Relaxed surfaces of ZrTi4N (C2/c)

Miller indices refer to the conventional cell with roughly a = 13.4 Å, b = 5.2 Å, c = 5.7 Å, beta = 105.6°. A slab's termination, or an adsorbate's site, needn't be the most stable one. Unless it was free, the lattice is the bulk crystal's, which may come from another functional.

A (100) slab (8 N, 32 Ti and 8 Zr atoms), relaxed in r2SCAN:
48
Lattice="5.7 0 0 0 10.4471 0 0 0 27.8876" pbc="T T F"
Zr 1.46 4.721 7.676
Zr 4.31 5.726 7.676
Ti 2.199 2.165 8.921
Ti 5.011 3.17 8.875
Ti 2.161 7.277 8.875
Ti 5.049 8.282 8.921
Ti 0.166 0.419 10.207
Ti 3.034 4.824 10.217
Ti 0.184 5.623 10.217
Ti 3.016 10.028 10.207
N 1.976 1.275 10.695
N 4.826 9.172 10.695
N 4.834 3.909 10.764
N 1.984 6.538 10.764
Ti 0.92 2.992 11.236
Ti 3.77 7.455 11.236
Ti 3.755 2.229 11.251
Ti 0.905 8.218 11.251
Ti 1.791 0.465 12.596
Ti 4.645 4.75 12.632
Ti 1.795 5.697 12.632
Ti 4.641 9.982 12.596
Zr 5.355 2.052 13.944
Zr 2.505 3.141 13.944
Zr 5.355 7.306 13.944
Zr 2.505 8.395 13.944
Ti 3.219 0.465 15.292
Ti 0.365 4.75 15.255
Ti 3.215 5.697 15.255
Ti 0.369 9.982 15.292
Ti 1.256 2.229 16.636
Ti 4.106 8.218 16.636
Ti 4.09 2.992 16.651
Ti 1.24 7.455 16.651
N 0.177 3.909 17.124
N 3.027 6.538 17.124
N 3.034 1.275 17.192
N 0.184 9.172 17.192
Ti 4.845 0.419 17.681
Ti 1.977 4.824 17.67
Ti 4.827 5.623 17.67
Ti 1.995 10.028 17.681
Ti 2.812 2.165 18.966
Ti 5.699 3.17 19.012
Ti 2.849 7.277 19.012
Ti 5.662 8.282 18.966
Zr 3.55 4.721 20.212
Zr 0.7 5.726 20.212

A (100) slab (4 N, 16 Ti and 4 Zr atoms), relaxed in r2SCAN with the first 10 atoms held:
24
Lattice="5.2235 0 0 0 5.7 0 0 0 26.5524" pbc="T T F"
N 3.918 1.965 10.722
N 1.306 4.815 10.722
Ti 2.233 0.893 11.24
Ti 2.991 3.743 11.24
Ti 4.769 1.787 12.609
Ti 0.455 4.637 12.609
Zr 2.076 2.505 13.944
Zr 3.148 5.355 13.944
Ti 0.455 0.373 15.279
Ti 4.769 3.223 15.279
Zr 0.748 1.761 7.677
Zr 4.475 4.611 7.677
Ti 3.313 2.021 8.774
Ti 1.91 4.871 8.774
Ti 4.902 0.207 10.192
Ti 0.321 3.057 10.192
Ti 2.996 1.287 16.609
Ti 2.228 4.137 16.609
N 1.281 0.199 17.176
N 3.943 3.049 17.176
Ti 0.436 1.99 17.684
Ti 4.788 4.84 17.684
Ti 2.269 0.055 18.884
Ti 2.955 2.905 18.884

A (11-1) slab (6 N, 24 Ti and 6 Zr atoms), relaxed in r2SCAN with the first 14 atoms held:
36
Lattice="7.1747 0 0 3.3076 6.9882 0 0 0 26.0858" pbc="T T F"
Ti 4.06 4.172 10.933
Zr 1.745 2.317 11.327
Ti 5.853 2.075 11.792
Ti 7.026 6.939 11.99
Zr 3.959 6.697 12.455
Ti 8.819 4.842 12.849
Ti 6.047 4.511 13.348
Ti 3.688 2.703 13.512
N 5.737 2.515 13.804
N 7.39 6.009 13.804
Ti 7.785 2.327 14.096
Ti 5.426 0.519 14.26
Ti 2.654 0.188 14.759
Zr 3.647 5.321 15.153
Zr 3.196 6.303 7.587
Ti 7.391 5.922 8.105
Ti 5.12 4.009 8.31
Zr 2.034 3.661 8.534
Ti 6.97 1.737 9.253
Ti 4.152 1.505 9.567
Ti 5.107 6.561 9.655
N 5.506 2.979 9.971
N 7.168 6.498 9.979
Ti 9.244 6.254 10.233
Ti 6.882 4.465 10.426
Ti 7.721 5.079 15.608
Ti 5.586 2.952 15.79
Zr 2.546 2.739 16.316
Ti 7.31 0.819 16.681
Ti 4.623 0.566 17.11
Ti 5.596 5.631 17.287
N 6.002 2.011 17.718
N 7.612 5.605 17.737
Ti 9.597 5.358 17.752
Ti 7.262 3.592 17.966
Ti 4.545 3.204 18.316

A (310) slab (8 N, 32 Ti and 8 Zr atoms), relaxed in r2SCAN with the first 19 atoms held:
48
Lattice="5.7 0 0 -1.7699 10.1447 0 0 0 27.7904" pbc="T T F"
Ti 1.453 7.368 11.749
Ti -0.503 9.611 11.676
Zr 0.735 4.566 12.325
Ti 4.303 6.666 12.326
N 1.275 9.224 12.665
Ti 0.017 1.638 13.004
Zr 3.585 3.738 13.006
Ti 2.867 0.935 13.582
Ti 3.053 8.837 13.655
Ti 0.203 8.252 14.136
N 4.125 7.207 14.324
Ti 2.347 6.161 14.513
Ti -0.503 5.576 14.994
Ti 1.453 3.334 15.067
Zr 0.735 0.531 15.643
Ti 4.303 2.631 15.644
N 1.275 5.19 15.983
Ti 3.947 7.748 16.322
Zr 1.815 9.848 16.324
N 0.18 4.916 7.687
Ti 1.699 6.006 7.654
Ti 4.088 4.158 7.95
Ti 3.276 1.371 8.45
Ti 1.26 3.415 8.474
Ti 0.394 0.606 9.063
Zr 0.787 8.664 9.111
N 3.071 3.155 9.402
Zr 3.59 7.823 9.605
Ti -0.024 5.742 9.699
Ti 2.806 5.021 10.245
Ti 4.841 2.735 10.381
Ti 2.007 2.107 10.842
N 0.197 1.085 11.016
Ti 4.1 0.022 11.171
Ti 3.043 4.843 17.001
Ti 1.093 7.021 16.966
Ti 0.227 4.235 17.499
N 4.159 3.186 17.607
Ti 2.414 2.127 17.745
Ti 5.283 1.549 18.304
Ti -0.318 9.45 18.417
Ti 2.485 8.741 18.73
Zr -1.055 6.578 19.017
N 1.353 1.104 19.312
Ti 3.917 3.688 19.557
Zr 1.888 5.904 19.667
Ti 1.164 2.99 19.992
Ti 3.155 0.979 20.113

A (001) slab (8 N, 32 Ti and 8 Zr atoms), relaxed in r2SCAN:
48
Lattice="5.2235 0 0 0 13.3648 0 0 0 25.9929" pbc="T T F"
Zr 4.627 1.077 7.707
Ti 2.942 10.838 8.209
Ti 0.266 3.89 8.257
Ti 4.865 6.663 8.668
Ti 2.103 0.143 8.752
N 3.873 4.913 8.782
N 1.283 11.577 8.811
Ti 3.15 3.011 9.263
Ti 0.608 9.675 9.382
Ti 2.193 5.627 9.732
Ti 4.827 12.304 9.704
Zr 3.162 8.579 10.097
Zr 0.51 1.942 10.352
Ti 4.846 4.837 10.739
Ti 2.262 11.523 10.77
Ti 3.11 0.792 11.321
Ti 0.433 7.453 11.289
N 1.308 5.598 11.639
N 3.963 12.3 11.61
Ti 4.683 10.383 11.935
Ti 2.228 3.773 11.951
Ti 2.965 6.44 12.511
Ti 0.412 13.056 12.513
Zr 2.068 9.389 12.893
Zr 4.68 2.578 13.1
Ti 0.353 5.526 13.482
Ti 3.024 12.275 13.48
Ti 4.84 8.193 14.042
Ti 2.072 1.583 14.058
N 3.92 6.369 14.354
N 1.351 13.031 14.383
Ti 3.045 4.513 14.704
Ti 0.499 11.174 14.672
Ti 4.874 0.443 15.223
Ti 2.234 7.129 15.254
Zr 3.122 10.025 15.641
Zr 0.55 3.387 15.896
Ti 4.805 6.34 16.261
Ti 2.215 13.027 16.289
Ti 3.22 2.292 16.611
Ti 0.539 8.955 16.73
N 3.895 0.389 17.181
N 1.261 7.053 17.211
Ti 4.715 11.824 17.241
Ti 2.253 5.303 17.325
Ti 2.878 8.076 17.736
Ti 0.33 1.128 17.784
Zr 2.015 10.889 18.286

A (111) slab (6 N, 24 Ti and 6 Zr atoms), relaxed in r2SCAN:
36
Lattice="7.1747 0 0 -0.4954 7.7155 0 0 0 25.019" pbc="T T F"
Ti 0.507 4.261 7.761
Ti 4.76 4.007 7.882
Ti 5.918 6.508 8.421
Zr 2.844 6.087 8.554
N 6.506 0.724 8.946
Ti 4.513 1.047 8.924
N 6.277 4.612 9.091
Ti 1.306 0.493 9.284
Zr 2.547 3.24 9.55
Ti 6.61 2.635 9.677
Ti 0.577 5.434 10.316
Ti 4.914 4.933 10.595
Ti 6.221 0.052 11.01
Ti 2.914 7.304 11.231
Ti 4.523 2.29 11.791
Zr 1.375 1.808 11.953
Ti 2.573 4.517 12.299
N 4.85 0.377 12.51
N 4.602 4.235 12.51
Ti 6.632 3.952 12.72
Zr 0.654 6.661 13.066
Ti 4.681 6.179 13.228
Ti 6.291 1.165 13.788
Ti 3.479 0.701 14.009
Ti 4.29 3.536 14.424
Ti 1.452 3.035 14.703
Ti 2.594 5.834 15.342
Zr 6.657 5.229 15.469
Ti 1.219 0.26 15.735
N 2.928 3.857 15.928
N 3.193 0.029 16.073
Ti 4.691 7.422 16.095
Zr 6.36 2.382 16.465
Ti 3.286 1.961 16.598
Ti 4.445 4.462 17.137
Ti 1.522 4.208 17.258
